Relaxed surfaces of LuBi2Pa3O12 (C2/m)

Miller indices refer to the conventional cell with roughly a = 6.7 Å, b = 11.5 Å, c = 6.6 Å, beta = 109.7°. A slab's termination, or an adsorbate's site, needn't be the most stable one. Unless it was free, the lattice is the bulk crystal's, which may come from another functional.

A (13-1) slab (8 Bi, 4 Lu, 48 O and 12 Pa atoms), relaxed in r2SCAN:
72
Lattice="7.6334 0 0 -1.7296 10.0154 0 0 0 26.6397" pbc="T T F"
O 3.692 2.281 7.819
O 2.262 5.389 7.763
O 5.596 5.752 7.792
O -0.15 9.091 7.782
O 0.06 1.982 7.891
O 4.142 9.012 7.917
Pa 3.826 4.45 8.549
Pa 1.823 1.169 8.585
Pa 5.761 7.888 8.609
Lu 5.683 1.149 8.718
Bi -0.098 4.577 8.652
Bi 1.956 7.901 8.675
O 3.668 0.073 9.343
O 5.646 3.411 9.297
O -0.042 6.795 9.377
O 1.963 3.3 9.481
O 3.91 6.735 9.48
O -1.728 10.009 9.566
O 5.732 1.123 10.942
O 1.744 1.235 10.942
O 0.066 4.555 10.914
O 3.696 4.577 10.899
O 1.962 7.763 10.94
O 5.688 7.871 10.921
Bi 3.666 0.09 11.734
Pa 7.526 0.053 11.749
Pa 1.854 3.428 11.739
Pa 3.824 6.735 11.72
Lu -0.016 6.755 11.732
Bi 5.65 3.409 11.767
O -0.094 8.964 12.442
O 1.955 5.58 12.537
O 5.638 5.743 12.455
O 0.034 2.279 12.575
O 3.6 2.406 12.573
O 3.963 8.886 12.567
O 7.368 0.186 14.073
O 1.742 3.492 14.103
O 0.098 6.666 14.067
O 3.663 6.793 14.065
O 3.792 0.108 14.197
O 5.693 3.329 14.185
Pa -0.126 2.337 14.92
Lu 3.714 2.317 14.908
Pa 1.844 5.644 14.901
Bi 5.681 5.663 14.873
Bi 0.032 8.982 14.906
Pa 3.805 9.019 14.891
O 5.643 1.201 15.719
O 1.735 1.309 15.699
O 0.002 4.495 15.741
O 3.631 4.517 15.725
O 1.953 7.837 15.698
O 5.599 7.949 15.698
O 3.696 9.078 17.073
O -0.213 2.337 17.16
O 1.734 5.772 17.159
O 3.739 2.277 17.263
O 5.685 5.661 17.343
O 0.03 8.999 17.297
Lu 5.648 7.923 17.922
Bi 1.742 1.171 17.965
Pa 5.57 1.184 18.03
Bi 3.796 4.495 17.987
Pa -0.128 4.622 18.09
Pa 1.875 7.903 18.055
O 7.189 0.06 18.723
O 3.638 7.09 18.749
O 5.735 3.32 18.848
O 0.005 6.791 18.821
O 1.435 3.683 18.876
O 2.117 9.996 18.858

A (100) slab (8 Bi, 4 Lu, 48 O and 12 Pa atoms), relaxed in r2SCAN:
72
Lattice="6.575 0 0 0 11.6275 0 0 0 26.64" pbc="T T F"
O 1.949 0 7.825
O 1.891 3.784 7.777
O 5.782 5.814 7.76
O 1.891 7.843 7.777
O 5.593 1.756 7.9
O 5.593 9.872 7.9
Pa 0.99 1.897 8.591
Pa 0.998 5.814 8.566
Pa 0.99 9.73 8.591
Lu 4.37 0 8.749
Bi 4.198 3.793 8.651
Bi 4.198 7.835 8.651
O 3.146 1.897 9.339
O 3.063 5.814 9.345
O 3.146 9.73 9.339
O 0.011 0 9.544
O 6.553 3.833 9.492
O 6.553 7.795 9.492
O 0.888 1.932 10.931
O 4.311 3.937 10.919
O 0.876 5.814 10.893
O 4.311 7.69 10.919
O 0.888 9.695 10.931
O 4.39 0 10.962
Pa 6.447 3.892 11.711
Lu 3.121 5.814 11.707
Pa 6.447 7.736 11.711
Pa 6.457 0 11.788
Bi 3.136 1.94 11.755
Bi 3.136 9.687 11.755
O 1.932 3.954 12.428
O 1.932 7.674 12.428
O 5.426 5.814 12.506
O 1.895 0 12.604
O 5.473 1.939 12.585
O 5.473 9.688 12.585
O 3.267 5.814 14.036
O 6.311 0 14.134
O 6.265 3.875 14.055
O 6.265 7.753 14.055
O 3.23 1.86 14.212
O 3.23 9.767 14.212
Lu 2.041 0 14.933
Pa 5.29 1.922 14.929
Bi 2.026 3.874 14.885
Pa 5.28 5.814 14.852
Bi 2.026 7.754 14.885
Pa 5.29 9.705 14.929
O 4.286 0 15.747
O 0.851 1.876 15.721
O 4.274 3.881 15.709
O 0.772 5.814 15.678
O 4.274 7.746 15.709
O 0.851 9.751 15.721
O 5.184 1.981 17.148
O 5.151 5.814 17.096
O 5.184 9.646 17.148
O 2.099 0 17.295
O 2.016 3.916 17.301
O 2.016 7.711 17.301
Lu 0.792 5.814 17.89
Bi 0.964 2.021 17.989
Pa 4.172 3.916 18.049
Pa 4.172 7.711 18.049
Bi 0.964 9.606 17.989
Pa 4.164 0 18.074
O 6.144 4.058 18.74
O 6.144 7.57 18.74
O 3.213 5.814 18.815
O 5.955 0 18.88
O 3.271 2.029 18.863
O 3.271 9.598 18.863

A (010) slab (4 Bi, 2 Lu, 24 O and 6 Pa atoms), relaxed in r2SCAN:
36
Lattice="6.575 0 0 -2.2823 6.312 0 0 0 25.1915" pbc="T T F"
O 2.316 0.938 7.828
O 0.174 2.521 7.841
O 4.119 3.791 7.841
O 1.977 5.374 7.828
Bi 0 0 7.901
Pa 2.146 3.156 7.951
O 5.395 0.825 9.524
O -1.102 5.487 9.524
Pa 3.288 0 9.556
Lu -1.141 3.156 9.578
O 3.181 2.332 9.792
O 1.112 3.98 9.792
O 2.286 0.813 11.613
O 0.046 2.431 11.593
O 4.247 3.881 11.593
O 2.007 5.499 11.613
Bi 0 0 11.747
Pa 2.146 3.156 11.669
Bi -1.141 3.156 13.444
Pa 3.288 0 13.523
O 5.388 0.725 13.599
O 3.148 2.343 13.578
O 1.145 3.969 13.578
O -1.095 5.587 13.599
O 2.253 0.824 15.399
O 2.039 5.488 15.399
Lu 0 0 15.613
Pa 2.146 3.156 15.636
O 0.039 2.331 15.668
O 4.254 3.981 15.668
Pa 3.288 0 17.241
Bi -1.141 3.156 17.29
O 5.26 0.635 17.35
O 3.118 2.218 17.364
O 1.175 4.094 17.364
O -0.967 5.677 17.35
